Relaxed structures: Zn0.1875Cd0.8125Se/Zn0.125Cd0.5Mg0.375S0.4375Se0.25Te0.3125 on Zn0.25Cd0.75Se(001)

Each layer is strained to the substrate's lattice, and an alloy is one quasirandom cell.

Bulk Zn0.125Cd0.5Mg0.375S0.4375Se0.25Te0.3125, strained in its (001) plane (8 Cd, 6 Mg, 7 S, 4 Se, 5 Te and 2 Zn atoms), relaxed in r2SCAN+rVV10:
32
Lattice="8.4825 0 0 0 8.4825 0 0 0 12.0154" pbc="T T T"
Cd 8.375 8.336 0.58
Cd 4.352 8.415 0.622
Cd 0.036 4.344 0.763
Mg 4.158 4.383 0.863
S 2.142 4.382 2.246
Se 6.309 4.291 2.278
Te 2.109 8.386 2.26
Se 6.379 8.384 2.313
Mg 6.321 2.096 3.59
Cd 2.162 2.289 3.683
Cd 6.346 6.329 4.007
Cd 2.144 6.243 4.052
Te 8.421 2.206 5.328
S 8.472 6.259 5.432
Te 4.298 2.082 5.453
S 4.259 6.39 5.521
Cd 0.019 8.371 6.847
Zn 4.208 8.326 6.865
Mg 4.274 4.414 6.971
Mg 8.457 4.385 6.982
S 2.124 4.281 8.178
S 2.236 8.4 8.173
Se 6.251 -0.001 8.308
S 6.366 4.282 8.29
Mg 2.175 2.095 9.318
Zn 6.327 2.228 9.496
Mg 6.409 6.293 9.728
Cd 2.096 6.35 9.719
Te 8.463 2.143 11.01
Te 4.265 2.24 11.105
S 8.433 6.29 11.101
Se 4.299 6.252 11.164

A superlattice of the two layers (34 Cd, 8 Mg, 10 S, 30 Se, 8 Te and 6 Zn atoms), relaxed in r2SCAN:
96
Lattice="8.4825 0 0 0 8.4825 0 0 0 36.2248" pbc="T T T"
Cd 8.458 4.355 0.825
Zn 0.007 8.322 0.773
Cd 4.228 8.361 0.831
Cd 4.268 4.345 0.896
Se 1.981 8.416 2.242
Se 6.496 8.414 2.233
Se 2.094 4.266 2.372
Se 6.391 4.275 2.427
Cd 6.447 2.046 3.825
Cd 2.03 2.065 3.817
Cd 2.034 6.381 3.921
Cd 6.445 6.409 3.945
Se 4.236 2.096 5.265
Se 4.233 6.365 5.351
Se 0 2.105 5.522
Se 0.005 6.357 5.596
Cd 4.238 4.204 6.849
Zn -0.001 0.011 6.857
Cd 4.237 0.018 6.861
Zn 8.479 4.211 6.862
Se 1.998 4.226 8.28
Se 6.478 4.226 8.279
Se 2.002 8.481 8.25
Se 6.476 8.481 8.251
Cd 2.037 2.093 9.829
Cd 6.438 2.095 9.832
Cd 2.036 6.374 9.82
Cd 6.436 6.371 9.824
Se 4.235 2.097 11.269
Se 4.234 6.37 11.273
Se 8.48 1.992 11.487
Se 8.479 6.479 11.491
Cd 4.212 4.23 12.797
Zn 8.473 0 12.922
Cd 0.015 4.232 12.876
Cd 4.241 8.479 12.861
Se 2.022 0.015 14.32
Se 6.451 0.019 14.331
Se 6.33 4.211 14.344
Se 2.139 4.218 14.406
Cd 6.365 6.345 15.85
Cd 6.36 2.13 15.938
Cd 2.104 6.385 15.893
Cd 2.111 2.09 15.961
Se 4.251 6.279 17.416
Se 8.458 6.305 17.432
Se 4.244 2.193 17.517
Se 8.467 2.165 17.518
Cd 4.321 8.434 18.896
Cd 8.381 8.44 18.934
Mg 4.17 4.288 19.022
Cd 0.042 4.279 19.13
Se 6.262 4.277 20.522
S 2.205 4.354 20.488
Te 2.124 8.409 20.568
Se 6.339 8.424 20.586
Mg 6.307 2.12 21.861
Cd 2.198 2.306 21.973
Cd 6.335 6.331 22.222
Cd 2.16 6.215 22.279
Te 8.424 2.228 23.561
S 8.47 6.264 23.63
Te 4.317 2.091 23.731
S 4.264 6.389 23.747
Cd 0.017 8.375 25.044
Zn 4.214 8.317 25.09
Mg 4.279 4.431 25.195
Mg 8.457 4.412 25.191
S 2.124 4.299 26.359
S 2.236 8.41 26.368
S 6.37 4.297 26.477
Se 6.256 8.478 26.513
Mg 2.188 2.114 27.473
Zn 6.324 2.239 27.667
Mg 6.401 6.291 27.907
Cd 2.114 6.36 27.897
Te 8.475 2.158 29.136
S 8.435 6.307 29.232
Te 4.264 2.275 29.265
Se 4.307 6.239 29.345
Cd 8.369 8.355 30.706
Cd 4.367 8.437 30.753
Cd 0.055 4.359 30.879
Mg 4.179 4.386 31.075
Se 6.366 4.318 32.427
S 2.121 4.39 32.395
Te 2.108 8.4 32.358
Se 6.388 8.421 32.436
Mg 6.405 2.125 33.705
Cd 2.082 2.282 33.795
Cd 6.378 6.372 34.131
Cd 2.103 6.281 34.159
Te 4.303 2.142 35.44
Te 8.425 2.032 35.537
S 4.247 6.325 35.534
S 8.475 6.445 35.602
